Relaxed crystal structures

Zr8O2N (P-3m1), relaxed in r2SCAN:
{"group": "P-3m1", "cell": {"a": 6.806, "c": 5.089}, "sites": [["Zr", "2d", "1/3", "2/3", 0.2343], ["Zr", "6i", 0.1569, 0.8431, 0.7502], ["O", "2d", "1/3", "2/3", 0.7757], ["N", "1a", 0, 0, 0]]}

NbMo2O8 (P-3m1), relaxed in r2SCAN:
{"group": "P-3m1", "cell": {"a": 5.737, "c": 6.21}, "sites": [["Nb", "1a", 0, 0, 0], ["Mo", "2d", "1/3", "2/3", 0.2879], ["O", "2d", "1/3", "2/3", 0.5624], ["O", "6i", 0.1641, 0.8359, 0.1827]]}

BaRe2O8 (P-3m1), relaxed in r2SCAN:
{"group": "P-3m1", "cell": {"a": 6.823, "c": 5.079}, "sites": [["Ba", "1a", 0, 0, 0], ["Re", "2d", "1/3", "2/3", 0.38], ["O", "2d", "1/3", "2/3", 0.7171], ["O", "6i", 0.1941, 0.8059, 0.2729]]}

BeRe2O8 (P-3m1), relaxed in r2SCAN:
{"group": "P-3m1", "cell": {"a": 5.379, "c": 6.18}, "sites": [["Be", "1a", 0, 0, 0], ["Re", "2d", "1/3", "2/3", 0.2666], ["O", "2d", "1/3", "2/3", 0.5439], ["O", "6i", 0.1587, 0.8413, 0.1721]]}

BeRe2O8 (P-4m2), no spin, relaxed in r2SCAN:
{"group": "P-4m2", "cell": {"a": 5.589, "c": 8.831}, "sites": [["Be", "1a", 0, 0, 0], ["Re", "2g", 0, 0.5, 0.2153], ["O", "4j", 0.2396, 0, 0.8972], ["O", "4k", 0.2442, 0.5, 0.3283]]}

SrRe2O8 (P-3m1), relaxed in r2SCAN:
{"group": "P-3m1", "cell": {"a": 6.583, "c": 5.13}, "sites": [["Sr", "1a", 0, 0, 0], ["Re", "2d", "1/3", "2/3", 0.3525], ["O", "2d", "1/3", "2/3", 0.6858], ["O", "6i", 0.1889, 0.8111, 0.2476]]}

CdRe2O8 (P-3m1), relaxed in r2SCAN:
{"group": "P-3m1", "cell": {"a": 6.037, "c": 6.334}, "sites": [["Cd", "1a", 0, 0, 0], ["Re", "2d", "1/3", "2/3", 0.2924], ["O", "2d", "1/3", "2/3", 0.5622], ["O", "6i", 0.177, 0.823, 0.2024]]}

SnRe2O8 (P-3m1), relaxed in r2SCAN:
{"group": "P-3m1", "cell": {"a": 6.542, "c": 5.031}, "sites": [["Sn", "1a", 0, 0, 0], ["Re", "2d", "1/3", "2/3", 0.347], ["O", "2d", "1/3", "2/3", 0.6864], ["O", "6i", 0.1874, 0.8126, 0.2413]]}

Ti8NH2 (P-3m1), relaxed in r2SCAN:
{"group": "P-3m1", "cell": {"a": 5.955, "c": 4.827}, "sites": [["Ti", "2d", "1/3", "2/3", 0.2559], ["Ti", "6i", 0.1616, 0.8384, 0.7534], ["N", "1a", 0, 0, 0], ["H", "2d", "1/3", "2/3", 0.6417]]}

CaPt6B4 (P-3m1), relaxed in r2SCAN:
{"group": "P-3m1", "cell": {"a": 6.09, "c": 5.302}, "sites": [["Ca", "1a", 0, 0, 0], ["Pt", "6i", 0.4833, 0.5167, 0.2504], ["B", "2d", "1/3", "2/3", 0.5694], ["B", "2d", "1/3", "2/3", 0.9283]]}
